Relaxed structures from a DFT study of a regular In-O bond near the interface of amorphous Al2O3 on bixbyite In2O3(001)

They can include metastable forms and reference structures, such as a clean host or a free molecule. Learned potentials proposed many of the starting structures, and made any amorphous part.

A reaction's end (Al44H2In48O139), relaxed in r2SCAN:
233
Lattice="10.1571 0 0 0 10.1571 0 0 0 26.5713" pbc="T T T"
O 9.576 3.228 0.001
O 6.364 3.863 0.272
O 1.941 4.518 0.277
O 3.719 9.449 0.503
In 2.586 7.696 1.041
In 0.046 4.966 1.071
In 7.518 7.787 1.072
In 0.178 9.829 1.09
In 7.881 2.671 1.161
In 5.273 0.597 1.297
In 2.653 2.774 1.264
In 5.379 5.338 1.388
O 9.3 1.238 2.136
O 6.251 9.09 2.144
O 1.142 6.418 2.178
O 4.133 3.993 2.293
O 3.983 6.744 2.37
O 8.715 4.146 2.499
O 6.798 6.369 2.547
O 9.012 8.645 2.466
O 1.645 9.149 2.465
O 3.621 1.327 2.584
O 6.482 1.715 2.689
O 1.326 3.628 2.696
In 7.803 0.1 3.354
In 2.611 5.22 3.365
In 9.946 2.671 3.716
In 0.416 7.763 3.684
In 5.491 7.756 3.69
In 4.882 2.653 3.815
In 2.622 0.141 4.021
In 7.771 5.23 4.085
O 6.414 3.682 4.844
O 9.071 6.809 4.839
O 3.969 8.715 4.774
O 8.713 1.262 4.897
O 1.319 1.701 4.861
O 1.688 6.354 4.904
O 6.758 9.18 4.877
O 3.623 4.13 4.952
O 1.213 9.103 5.245
O 4.059 1.321 5.316
O 9.179 4.03 5.283
O 6.288 6.433 5.258
In 2.641 7.771 6.239
In 7.719 7.774 6.242
In 5.198 9.957 6.234
In 0.123 0.493 6.253
In 2.655 2.697 6.263
In 7.747 2.691 6.252
In 5.194 4.896 6.268
In 0.129 5.581 6.255
O 6.309 1.358 7.198
O 1.239 4.044 7.231
O 4.071 6.438 7.217
O 9.151 9.115 7.199
O 1.689 1.274 7.608
O 6.775 4.123 7.577
O 8.704 6.357 7.576
O 6.381 8.749 7.648
O 3.613 9.2 7.563
O 9.088 1.727 7.666
O 3.999 3.661 7.703
O 1.311 6.812 7.673
In 7.728 0.165 8.425
In 2.659 5.241 8.459
In 0.475 2.699 8.79
In 5.55 2.702 8.799
In 4.837 7.79 8.775
In 9.926 7.786 8.784
In 2.658 0.163 9.128
In 7.748 5.246 9.115
O 3.995 1.73 9.944
O 9.096 3.668 9.883
O 6.398 6.827 9.851
O 1.309 8.758 9.903
O 6.771 1.282 9.96
O 1.694 4.126 10.003
O 3.613 6.382 9.983
O 8.702 9.216 9.954
O 6.351 4.065 10.322
O 4.071 9.151 10.335
O 1.234 1.365 10.377
O 9.175 6.438 10.35
In 5.176 0.533 11.345
In 7.77 2.714 11.294
In 0.124 4.884 11.319
In 5.235 5.611 11.298
In 2.665 7.822 11.318
In 7.71 7.797 11.297
In 0.103 9.999 11.323
In 2.665 2.682 11.363
O 4.126 4.035 12.175
O 6.268 9.136 12.247
O 9.163 1.376 12.384
O 1.22 6.433 12.354
O 6.409 1.818 12.648
O 8.74 4.122 12.65
O 6.79 6.37 12.619
O 4.019 6.88 12.695
O 9.082 8.773 12.659
O 1.672 9.196 12.671
O 1.345 3.655 12.764
O 3.617 1.305 12.854
In 7.659 0.139 13.443
In 2.725 5.272 13.389
In 0.393 7.749 13.813
In 4.917 2.741 13.871
In 9.98 2.734 13.929
In 5.504 7.75 13.946
In 7.868 5.32 14.16
In 2.564 0.067 14.291
O 3.82 4.252 14.815
O 8.912 6.992 14.883
O 6.971 8.97 14.896
O 4.155 9.043 15.02
O 1.068 1.425 15.076
O 6.721 3.579 15.088
O 8.683 1.136 15.204
O 5.806 1.245 15.212
O 2.166 6.305 15.245
O 9.345 4.179 15.344
O 6.099 6.154 15.264
O 1.114 8.917 15.444
Al 7.256 2.01 15.791
Al 8.001 8.09 15.955
Al 4.78 0.143 16.1
Al 10.143 0.19 16.09
O 3.349 1.179 16.265
Al 6.04 4.746 16.264
Al 3.075 4.944 16.287
O 1.613 3.89 16.412
Al 1.924 2.111 16.72
Al 0.07 4.793 16.722
Al 1.714 7.326 16.661
O 9.148 9.073 16.918
O 4.643 4.098 17.119
O 0.152 6.526 17.186
O 7.477 4.883 17.391
O 7.067 7.616 17.361
O 0.633 1.106 17.519
O 7.318 2.071 17.556
O 2.891 6.142 17.641
O 5.585 9.906 17.591
O 1.497 8.521 18.011
O 9.784 3.964 18.324
Al 9.899 8.133 18.337
Al 8.02 3.482 18.416
Al 7.595 6.328 18.396
O 2.461 2.799 18.466
Al 4.183 3.212 18.559
Al 5.871 8.313 18.585
Al 6.526 0.825 18.715
O 4.16 8.025 19.006
Al 0.774 0.729 19.253
O 5.028 1.829 19.373
Al 1.114 3.606 19.366
Al 3.411 6.253 19.398
O 6.215 6.603 19.398
O 8.931 6.94 19.416
Al 2.605 8.734 19.365
O 6.848 9.421 19.598
O 9.777 9.543 19.574
O 2.468 0.297 19.73
O 6.946 3.918 19.718
O 4.305 4.577 19.655
O 7.746 1.463 20.031
O 0.314 2.209 20.16
O 1.917 4.857 20.312
O 2.111 7.322 20.288
Al 5.955 5.324 20.598
Al 8.296 9.847 20.622
Al 3.925 1.025 20.767
Al 6.494 2.573 20.901
O 4.3 6.277 21.212
Al 8.619 6.764 21.212
Al 3.682 4.248 21.419
Al 9.268 2.278 21.548
O 3.095 2.482 21.514
O 5.532 1.239 21.714
O 7.343 5.684 21.712
Al 1.703 6.18 21.653
O 8.033 8.376 21.727
O 3.689 9.534 21.741
O 5.455 3.954 21.784
O 9.231 0.549 21.983
O 10.088 6.114 21.994
O 7.757 2.944 22.109
Al 4.043 7.765 22.171
O 0.155 3.39 22.506
Al 1.836 2.851 22.834
O 2.531 4.663 22.752
O 2.458 7.354 22.865
O 1.516 0.976 23.009
Al 6.921 4.233 23.077
Al 2.969 0.004 23.223
Al 7.06 8.379 23.222
O 5.351 7.96 23.316
Al 0.002 0.097 23.409
Al 5.767 1.204 23.45
Al 9.954 4.957 23.39
O 7.05 10.12 23.835
O 0.165 8.593 23.965
O 4.152 0.92 24.145
O 8.412 4.709 24.15
O 6.097 5.454 24.097
O 6.169 2.745 24.181
O 7.973 7.452 24.405
Al 1.799 7.677 24.541
O 1.629 3.131 24.619
O 0.859 5.863 24.553
O 2.591 9.303 24.675
O 9.469 1.056 24.79
H 5.527 8.741 24.929
Al 4.788 6.077 25.044
Al 2.304 4.812 25.137
Al 7.492 5.889 25.177
O 4.094 4.423 25.332
Al 7.875 0.334 25.387
O 3.167 6.725 25.439
Al 9.481 7.799 25.393
Al 0.432 2.235 25.581
Al 5.271 3.119 25.647
Al 3.188 0.44 25.799
O 5.813 9.027 25.821
O 6.024 6.508 26.331
O 0.914 8.039 26.319
H 4.965 8.911 26.345
O 8.661 9.172 26.323
O 1.554 1.15 26.542
O 6.948 1.213 26.544
O 4.174 1.913 26.486
O 8.774 6.375 26.509

A reaction's end (Al44H2In48O139), relaxed in r2SCAN:
233
Lattice="10.1571 0 0 0 10.1571 0 0 0 26.5713" pbc="T T T"
O 9.65 3.264 0.013
O 6.465 4.061 0.139
O 2.009 4.58 0.275
O 3.709 9.44 0.402
In 0.103 5.02 1.044
In 2.62 7.697 0.978
In 7.493 7.896 1.079
In 0.229 9.878 1.106
In 2.717 2.811 1.208
In 7.932 2.821 1.197
In 5.354 5.454 1.3
In 5.147 0.403 1.389
O 9.308 1.293 2.132
O 4.201 4.028 2.234
O 1.172 6.446 2.18
O 3.985 6.782 2.377
O 6.252 9.091 2.353
O 6.481 1.717 2.506
O 8.791 4.216 2.515
O 6.8 6.385 2.525
O 9.029 8.7 2.487
O 1.686 9.17 2.456
O 3.608 1.345 2.574
O 1.393 3.633 2.68
In 2.642 5.242 3.344
In 7.818 0.135 3.378
In 10 2.703 3.71
In 0.437 7.784 3.673
In 4.919 2.679 3.752
In 5.505 7.722 3.763
In 2.637 0.153 4.037
In 7.797 5.267 4.073
O 6.452 3.675 4.803
O 9.095 6.835 4.843
O 3.987 8.729 4.798
O 8.739 1.299 4.89
O 1.344 1.714 4.867
O 3.663 4.139 4.92
O 1.715 6.366 4.901
O 6.802 9.213 4.953
O 1.228 9.117 5.246
O 4.106 1.341 5.282
O 9.204 4.051 5.277
O 6.328 6.428 5.283
In 2.691 2.709 6.247
In 7.774 2.712 6.248
In 0.155 5.596 6.248
In 2.657 7.781 6.245
In 5.223 9.978 6.25
In 0.144 0.509 6.257
In 5.214 4.89 6.26
In 7.755 7.796 6.267
O 6.335 1.379 7.207
O 1.269 4.054 7.22
O 4.096 6.442 7.212
O 9.188 9.133 7.22
O 1.719 1.289 7.604
O 6.795 4.135 7.567
O 8.731 6.367 7.582
O 3.633 9.211 7.568
O 9.111 1.742 7.663
O 4.023 3.665 7.693
O 1.333 6.822 7.678
O 6.405 8.763 7.681
In 7.752 0.178 8.435
In 2.681 5.248 8.455
In 0.5 2.712 8.784
In 5.569 2.708 8.8
In 4.855 7.797 8.779
In 9.948 7.791 8.796
In 2.673 0.172 9.13
In 7.765 5.253 9.114
O 4.011 1.738 9.945
O 9.111 3.671 9.881
O 6.413 6.827 9.857
O 1.327 8.766 9.91
O 6.788 1.288 9.967
O 1.712 4.133 10
O 3.629 6.388 9.982
O 8.719 9.222 9.966
O 6.365 4.069 10.318
O 4.083 9.158 10.34
O 1.245 1.37 10.376
O 9.188 6.442 10.354
In 5.188 0.538 11.349
In 7.782 2.718 11.298
In 0.135 4.884 11.318
In 5.247 5.612 11.298
In 2.678 7.827 11.321
In 7.722 7.8 11.301
In 0.116 10.004 11.331
In 2.675 2.684 11.364
O 4.136 4.037 12.176
O 1.229 6.436 12.348
O 6.277 9.139 12.251
O 9.173 1.378 12.392
O 6.798 6.372 12.621
O 6.418 1.821 12.653
O 8.748 4.125 12.651
O 4.026 6.88 12.697
O 9.091 8.774 12.667
O 1.679 9.195 12.68
O 1.351 3.654 12.764
O 3.62 1.307 12.857
In 7.667 0.137 13.449
In 2.729 5.275 13.385
In 0.398 7.74 13.817
In 4.919 2.742 13.874
In 9.986 2.734 13.934
In 5.51 7.752 13.947
In 7.867 5.317 14.163
In 2.563 0.067 14.299
O 3.813 4.253 14.815
O 8.912 6.989 14.885
O 6.973 8.968 14.902
O 4.154 9.039 15.018
O 1.062 1.417 15.088
O 6.714 3.576 15.092
O 8.68 1.132 15.212
O 5.8 1.242 15.215
O 2.133 6.298 15.24
O 9.337 4.174 15.346
O 6.098 6.152 15.264
O 1.108 8.909 15.455
Al 7.25 2.006 15.795
Al 7.998 8.082 15.962
Al 4.779 0.136 16.102
Al 10.136 0.181 16.102
O 3.344 1.168 16.271
Al 6.03 4.746 16.265
Al 3.056 4.939 16.283
O 1.602 3.878 16.416
Al 1.916 2.098 16.73
Al 0.06 4.786 16.726
Al 1.687 7.323 16.662
O 9.139 9.067 16.931
O 4.63 4.099 17.117
O 0.128 6.518 17.198
O 7.467 4.877 17.394
O 7.064 7.605 17.366
O 0.629 1.088 17.535
O 7.309 2.063 17.56
O 2.864 6.136 17.631
O 5.582 9.894 17.593
O 1.476 8.515 18.023
O 9.77 3.947 18.32
Al 8.009 3.474 18.416
Al 7.591 6.319 18.404
Al 9.88 8.127 18.357
O 2.452 2.783 18.468
Al 4.172 3.207 18.554
Al 5.86 8.299 18.587
Al 6.519 0.815 18.719
O 4.148 8.001 18.989
Al 0.758 0.706 19.272
O 5.015 1.821 19.358
Al 1.098 3.59 19.358
Al 3.366 6.228 19.391
O 6.216 6.599 19.409
O 8.914 6.936 19.44
Al 2.603 8.721 19.359
O 6.826 9.41 19.608
O 9.751 9.528 19.601
O 6.943 3.92 19.722
O 4.291 4.573 19.651
O 2.461 0.276 19.758
O 7.73 1.452 20.039
O 0.305 2.194 20.167
O 1.89 4.876 20.261
O 2.105 7.323 20.296
Al 5.942 5.32 20.599
Al 8.256 9.826 20.657
Al 3.929 1.027 20.752
Al 6.495 2.577 20.905
O 4.293 6.269 21.216
Al 8.582 6.763 21.236
Al 3.686 4.247 21.417
O 3.099 2.486 21.504
Al 9.262 2.254 21.56
Al 1.666 6.168 21.64
O 5.524 1.242 21.698
O 7.311 5.678 21.743
O 5.449 3.954 21.78
O 7.929 8.348 21.773
O 3.746 9.5 21.761
O 9.207 0.522 21.998
O 10.057 6.103 21.994
O 7.757 2.94 22.111
Al 3.994 7.728 22.191
O 0.144 3.382 22.503
O 2.494 4.677 22.701
Al 1.825 2.856 22.817
O 1.511 0.977 22.938
O 2.406 7.351 22.858
Al 6.94 4.241 23.081
Al 2.955 0.009 23.192
Al 6.96 8.297 23.294
Al 0.022 0.066 23.405
Al 5.755 1.204 23.43
Al 9.951 4.946 23.396
O 5.233 7.75 23.483
O 6.966 10.056 23.817
O 0.127 8.55 23.95
O 4.149 0.899 24.128
O 6.121 2.76 24.131
O 8.425 4.701 24.172
O 6.125 5.393 24.176
O 7.929 7.449 24.489
Al 1.772 7.713 24.54
O 1.644 3.149 24.604
O 0.836 5.864 24.56
O 2.506 9.363 24.642
O 9.512 1 24.781
Al 4.811 6.338 24.871
Al 2.307 4.873 25.124
O 4.075 4.576 25.244
Al 7.483 5.827 25.273
Al 7.877 0.15 25.363
O 3.146 6.808 25.416
Al 9.498 7.751 25.419
Al 5.271 3.352 25.539
Al 0.438 2.232 25.556
Al 3.231 0.464 25.747
H 5.662 8.946 25.883
H 6.363 1.515 26.229
O 7.324 1.559 26.236
O 5.966 6.719 26.289
O 0.938 7.998 26.303
O 6.343 9.486 26.3
O 8.818 9.175 26.368
O 1.632 1.215 26.53
O 4.373 1.957 26.452
O 8.763 6.37 26.56

A reaction's end (Al44H2In48O139), relaxed in r2SCAN:
233
Lattice="10.1571 0 0 0 10.1571 0 0 0 26.5713" pbc="T T T"
O 1.333 1.312 0.184
O 6.382 3.932 0.226
O 1.933 4.522 0.285
O 3.542 9.497 0.67
In 7.808 2.658 1.149
In 0.034 4.921 1.105
In 2.521 7.723 1.085
In 0.197 9.925 1.121
In 2.619 2.719 1.208
In 7.644 7.739 1.188
In 5.28 5.407 1.256
In 5.082 0.534 1.513
O 6.255 9.061 2.126
O 9.194 1.268 2.172
O 4.112 3.999 2.226
O 1.089 6.424 2.187
O 3.936 6.745 2.373
O 8.665 4.128 2.508
O 6.737 6.329 2.52
O 9.017 8.682 2.503
O 1.576 9.161 2.546
O 3.52 1.388 2.669
O 6.399 1.712 2.681
O 1.285 3.626 2.682
In 2.575 5.206 3.335
In 7.763 0.119 3.371
In 9.906 2.678 3.722
In 5.454 7.734 3.683
In 0.397 7.764 3.721
In 4.828 2.713 3.819
In 2.562 0.148 4.082
In 7.725 5.216 4.077
O 9.03 6.802 4.832
O 3.942 8.719 4.771
O 8.672 1.262 4.924
O 1.269 1.714 4.888
O 6.381 3.677 4.859
O 3.588 4.148 4.945
O 1.665 6.347 4.906
O 6.718 9.175 4.868
O 4.032 1.335 5.334
O 9.142 4.032 5.293
O 6.256 6.431 5.25
O 1.183 9.1 5.306
In 2.622 7.762 6.249
In 7.689 7.771 6.24
In 5.171 9.962 6.236
In 0.085 0.501 6.279
In 2.626 2.704 6.273
In 7.72 2.693 6.269
In 5.168 4.899 6.277
In 0.101 5.577 6.255
O 6.283 1.357 7.211
O 1.212 4.045 7.239
O 4.051 6.438 7.223
O 9.114 9.112 7.206
O 1.666 1.277 7.622
O 6.75 4.128 7.585
O 8.68 6.359 7.575
O 6.355 8.747 7.645
O 3.593 9.197 7.567
O 9.061 1.729 7.688
O 3.976 3.665 7.705
O 1.287 6.806 7.679
In 7.699 0.159 8.434
In 2.635 5.242 8.466
In 0.458 2.697 8.801
In 5.528 2.704 8.806
In 4.82 7.79 8.779
In 9.906 7.787 8.784
In 2.641 0.162 9.132
In 7.732 5.247 9.119
O 3.979 1.727 9.946
O 9.08 3.671 9.887
O 6.383 6.829 9.855
O 1.293 8.756 9.905
O 6.753 1.282 9.967
O 1.68 4.123 10.009
O 3.598 6.38 9.985
O 8.686 9.216 9.96
O 6.338 4.064 10.326
O 4.058 9.151 10.338
O 1.221 1.363 10.386
O 9.162 6.437 10.351
In 5.164 0.53 11.35
In 7.758 2.712 11.297
In 0.112 4.883 11.322
In 5.224 5.61 11.3
In 2.654 7.82 11.319
In 7.699 7.796 11.301
In 0.091 9.995 11.326
In 2.654 2.678 11.368
O 4.117 4.031 12.172
O 6.258 9.134 12.253
O 9.152 1.373 12.386
O 1.212 6.431 12.351
O 6.401 1.816 12.649
O 6.784 6.365 12.62
O 8.733 4.117 12.651
O 4.011 6.878 12.697
O 9.074 8.768 12.663
O 1.666 9.194 12.673
O 1.336 3.652 12.766
O 3.612 1.302 12.856
In 7.651 0.135 13.448
In 2.716 5.268 13.384
In 0.39 7.746 13.813
In 4.914 2.738 13.873
In 9.977 2.726 13.93
In 5.503 7.742 13.948
In 7.868 5.318 14.16
In 2.567 0.059 14.293
O 3.814 4.245 14.806
O 8.916 6.987 14.885
O 6.973 8.962 14.901
O 4.158 9.034 15.02
O 1.072 1.419 15.077
O 6.724 3.577 15.087
O 8.689 1.131 15.204
O 5.815 1.238 15.206
O 2.156 6.297 15.239
O 9.349 4.176 15.341
O 6.101 6.15 15.266
O 1.117 8.91 15.445
Al 7.261 2.01 15.785
Al 8.009 8.086 15.959
Al 4.794 0.132 16.096
Al 10.15 0.184 16.094
O 3.361 1.169 16.256
Al 6.055 4.746 16.269
Al 3.078 4.938 16.279
O 1.619 3.882 16.41
Al 1.935 2.102 16.714
Al 0.079 4.791 16.716
Al 1.715 7.322 16.656
O 9.155 9.07 16.925
O 4.652 4.096 17.108
O 0.153 6.523 17.191
O 7.493 4.879 17.391
O 7.085 7.6 17.365
O 0.652 1.092 17.522
O 7.328 2.072 17.547
O 2.893 6.133 17.628
O 5.606 9.896 17.584
O 1.509 8.52 18.007
O 9.8 3.954 18.314
Al 9.911 8.129 18.346
Al 8.043 3.473 18.408
Al 7.622 6.319 18.406
O 2.482 2.784 18.453
Al 4.201 3.203 18.545
Al 5.892 8.303 18.584
Al 6.552 0.819 18.703
O 4.182 8.001 18.98
Al 0.8 0.711 19.256
O 5.052 1.822 19.348
Al 1.135 3.599 19.344
Al 2.636 8.722 19.345
Al 3.406 6.226 19.386
O 6.25 6.606 19.415
O 8.946 6.944 19.435
O 4.334 4.562 19.647
O 6.868 9.42 19.593
O 9.793 9.532 19.586
O 2.501 0.279 19.741
O 6.986 3.929 19.72
O 7.783 1.467 20.01
O 0.349 2.2 20.147
O 1.936 4.871 20.259
O 2.134 7.322 20.274
Al 5.98 5.325 20.604
Al 8.303 9.835 20.635
Al 3.977 1.02 20.748
Al 6.543 2.583 20.883
O 4.318 6.263 21.2
Al 8.619 6.774 21.236
Al 3.725 4.238 21.409
Al 9.312 2.274 21.533
O 3.148 2.474 21.509
Al 1.713 6.174 21.624
O 5.603 1.232 21.669
O 7.356 5.676 21.738
O 3.783 9.507 21.739
O 5.493 3.949 21.788
O 7.978 8.371 21.762
O 9.271 0.543 21.968
O 10.105 6.116 21.983
O 7.796 2.924 22.109
Al 4.043 7.732 22.176
O 0.2 3.388 22.478
O 2.549 4.668 22.704
Al 1.877 2.864 22.839
O 2.45 7.352 22.837
O 1.585 0.98 22.977
Al 6.986 4.23 23.084
Al 3.029 0.022 23.193
Al 7.011 8.341 23.293
Al 0.079 0.115 23.373
Al 5.887 1.223 23.392
Al 10.022 4.954 23.381
O 5.308 7.739 23.423
O 7.114 10.102 23.834
O 4.277 0.91 24.044
O 0.215 8.629 23.965
O 8.485 4.707 24.134
O 6.237 2.742 24.183
O 6.179 5.386 24.181
O 8.007 7.441 24.422
O 0.882 5.893 24.548
Al 1.83 7.688 24.531
O 1.641 3.181 24.62
O 2.736 9.272 24.638
O 9.563 1.126 24.719
Al 4.839 6.256 24.874
Al 2.347 4.876 25.173
Al 7.568 5.863 25.192
Al 8.059 0.401 25.311
O 4.134 4.488 25.326
O 3.171 6.724 25.401
Al 9.518 7.82 25.393
Al 0.428 2.329 25.617
Al 5.281 3.155 25.611
Al 3.787 0.126 25.668
O 5.494 9.376 25.719
H 5.55 8.471 26.111
H 6.178 10.014 26.11
O 5.971 6.762 26.29
O 0.935 8.059 26.301
O 8.685 9.188 26.304
O 6.991 1.101 26.482
O 4.278 1.819 26.456
O 9.454 3.299 26.52
O 8.787 6.373 26.535

A reaction's end (Al44H2In48O139), relaxed in r2SCAN:
233
Lattice="10.1571 0 0 0 10.1571 0 0 0 26.5713" pbc="T T T"
O 9.609 3.256 0.001
O 6.451 4.021 0.137
O 1.99 4.558 0.272
O 3.875 9.511 0.364
In 2.66 7.744 0.955
In 7.895 2.728 1.118
In 0.098 4.982 1.078
In 0.234 9.875 1.08
In 2.696 2.815 1.235
In 7.694 7.822 1.238
In 5.316 0.641 1.302
In 5.368 5.432 1.294
O 9.323 1.277 2.123
O 1.194 6.453 2.166
O 6.326 9.143 2.21
O 4.195 4.05 2.253
O 4.02 6.812 2.336
O 1.742 9.182 2.413
O 8.744 4.172 2.49
O 6.809 6.381 2.526
O 9.11 8.72 2.546
O 3.663 1.368 2.559
O 6.518 1.793 2.673
O 1.372 3.658 2.684
In 2.659 5.262 3.334
In 7.832 0.172 3.376
In 9.982 2.703 3.697
In 0.505 7.786 3.685
In 5.523 7.794 3.695
In 4.916 2.709 3.796
In 2.669 0.177 4.005
In 7.801 5.25 4.077
O 1.355 1.727 4.844
O 9.114 6.832 4.821
O 4.004 8.748 4.776
O 8.754 1.307 4.903
O 6.448 3.714 4.85
O 3.658 4.165 4.928
O 1.742 6.378 4.9
O 6.8 9.223 4.901
O 6.323 6.464 5.243
O 1.262 9.137 5.229
O 4.101 1.356 5.296
O 9.214 4.056 5.274
In 0.161 0.52 6.245
In 2.687 2.725 6.247
In 0.162 5.608 6.243
In 2.679 7.8 6.241
In 7.761 7.802 6.234
In 5.232 9.99 6.236
In 7.783 2.726 6.257
In 5.226 4.926 6.263
O 6.342 1.387 7.199
O 1.269 4.067 7.221
O 4.105 6.463 7.215
O 9.193 9.139 7.194
O 1.722 1.3 7.598
O 6.801 4.15 7.577
O 8.733 6.378 7.569
O 3.646 9.228 7.562
O 9.12 1.748 7.664
O 4.028 3.684 7.689
O 1.341 6.837 7.664
O 6.415 8.77 7.651
In 7.758 0.185 8.423
In 2.684 5.26 8.453
In 0.503 2.72 8.784
In 5.571 2.72 8.796
In 4.867 7.813 8.775
In 9.95 7.801 8.781
In 2.677 0.181 9.125
In 7.772 5.264 9.113
O 4.014 1.746 9.94
O 9.115 3.678 9.88
O 6.417 6.838 9.851
O 1.33 8.773 9.901
O 6.79 1.294 9.958
O 1.716 4.141 9.998
O 3.635 6.399 9.977
O 8.723 9.227 9.952
O 6.369 4.077 10.319
O 9.195 6.45 10.346
O 4.086 9.165 10.334
O 1.249 1.376 10.371
In 5.191 0.545 11.343
In 7.783 2.721 11.294
In 0.136 4.889 11.317
In 5.247 5.617 11.294
In 2.679 7.832 11.316
In 7.725 7.805 11.296
In 0.118 10.008 11.324
In 2.678 2.69 11.362
O 4.138 4.042 12.175
O 6.279 9.142 12.243
O 1.232 6.439 12.346
O 9.173 1.38 12.386
O 6.419 1.824 12.649
O 8.749 4.128 12.648
O 6.799 6.375 12.616
O 4.025 6.883 12.693
O 9.092 8.777 12.659
O 1.677 9.197 12.673
O 1.351 3.657 12.762
O 3.619 1.308 12.852
In 7.667 0.137 13.446
In 2.73 5.278 13.386
In 0.395 7.741 13.813
In 4.917 2.741 13.871
In 9.986 2.733 13.931
In 5.51 7.75 13.943
In 7.863 5.314 14.161
In 2.561 0.067 14.295
O 3.809 4.249 14.815
O 8.91 6.986 14.879
O 6.972 8.963 14.898
O 4.151 9.035 15.01
O 1.058 1.413 15.085
O 6.71 3.569 15.09
O 8.676 1.126 15.207
O 5.796 1.235 15.209
O 2.132 6.293 15.243
O 9.332 4.167 15.344
O 6.095 6.145 15.259
O 1.104 8.905 15.452
Al 7.246 1.998 15.791
Al 7.993 8.074 15.96
Al 4.775 0.129 16.098
Al 10.131 0.173 16.098
O 3.341 1.162 16.269
Al 6.025 4.739 16.264
Al 3.052 4.931 16.286
O 1.596 3.871 16.416
Al 1.911 2.09 16.73
Al 0.052 4.776 16.727
Al 1.679 7.312 16.665
O 9.133 9.06 16.929
O 4.626 4.09 17.118
O 0.118 6.508 17.198
O 7.464 4.867 17.391
O 7.059 7.593 17.366
O 0.624 1.077 17.532
O 7.302 2.048 17.555
O 2.857 6.126 17.637
O 5.575 9.879 17.587
O 1.465 8.505 18.023
O 9.763 3.935 18.32
Al 8 3.461 18.41
Al 7.583 6.307 18.406
Al 9.867 8.119 18.359
O 2.446 2.773 18.467
Al 4.168 3.191 18.553
Al 5.85 8.284 18.585
Al 6.512 0.796 18.716
O 4.138 7.994 18.995
Al 0.747 0.692 19.268
O 5.005 1.802 19.362
Al 1.092 3.578 19.358
Al 3.364 6.216 19.398
O 6.196 6.577 19.399
O 8.902 6.93 19.443
Al 2.59 8.709 19.36
O 6.815 9.39 19.608
O 9.739 9.517 19.602
O 6.92 3.893 19.708
O 4.278 4.553 19.653
O 2.449 0.264 19.76
O 7.719 1.429 20.032
O 0.297 2.18 20.16
O 1.881 4.859 20.273
O 2.095 7.313 20.298
Al 5.934 5.295 20.593
Al 8.242 9.811 20.662
Al 3.915 1.008 20.764
Al 6.478 2.552 20.894
O 4.272 6.252 21.212
Al 8.572 6.756 21.244
Al 3.67 4.227 21.418
Al 9.257 2.245 21.549
O 3.075 2.462 21.517
Al 1.66 6.159 21.643
O 5.511 1.223 21.703
O 7.318 5.643 21.716
O 5.436 3.927 21.776
O 7.916 8.34 21.786
O 3.716 9.497 21.776
O 9.196 0.518 21.999
O 10.054 6.103 22.003
O 7.749 2.919 22.091
Al 3.984 7.721 22.182
O 0.136 3.375 22.493
O 2.484 4.662 22.713
Al 1.808 2.839 22.828
O 2.4 7.344 22.866
O 1.473 0.967 23.002
Al 6.945 4.205 23.067
Al 2.93 10.155 23.216
Al 6.945 8.309 23.318
Al 10.111 0.08 23.442
Al 5.751 1.194 23.437
Al 9.958 4.939 23.398
O 5.229 7.718 23.454
O 6.985 10.08 23.815
O 0.12 8.568 23.977
O 4.13 0.918 24.126
O 6.135 5.369 24.12
O 6.168 2.727 24.153
O 8.435 4.666 24.169
O 7.933 7.407 24.468
Al 1.766 7.703 24.547
O 1.607 3.141 24.612
O 0.839 5.867 24.568
O 2.525 9.346 24.681
O 9.418 1.015 24.83
Al 4.785 6.242 24.814
Al 2.302 4.843 25.127
O 4.082 4.524 25.208
Al 7.481 5.79 25.242
Al 7.76 0.206 25.439
O 3.15 6.79 25.431
Al 9.468 7.765 25.414
Al 0.404 2.222 25.562
Al 5.272 3.252 25.564
Al 3.209 0.514 25.752
H 6.131 8.018 25.943
O 6.16 9.025 25.958
O 5.961 6.606 26.227
H 5.184 9.183 26.166
O 0.915 8.036 26.33
O 4.209 2.016 26.444
O 8.715 9.153 26.384
O 1.581 1.183 26.532
O 6.948 1.252 26.553
O 8.765 6.354 26.566
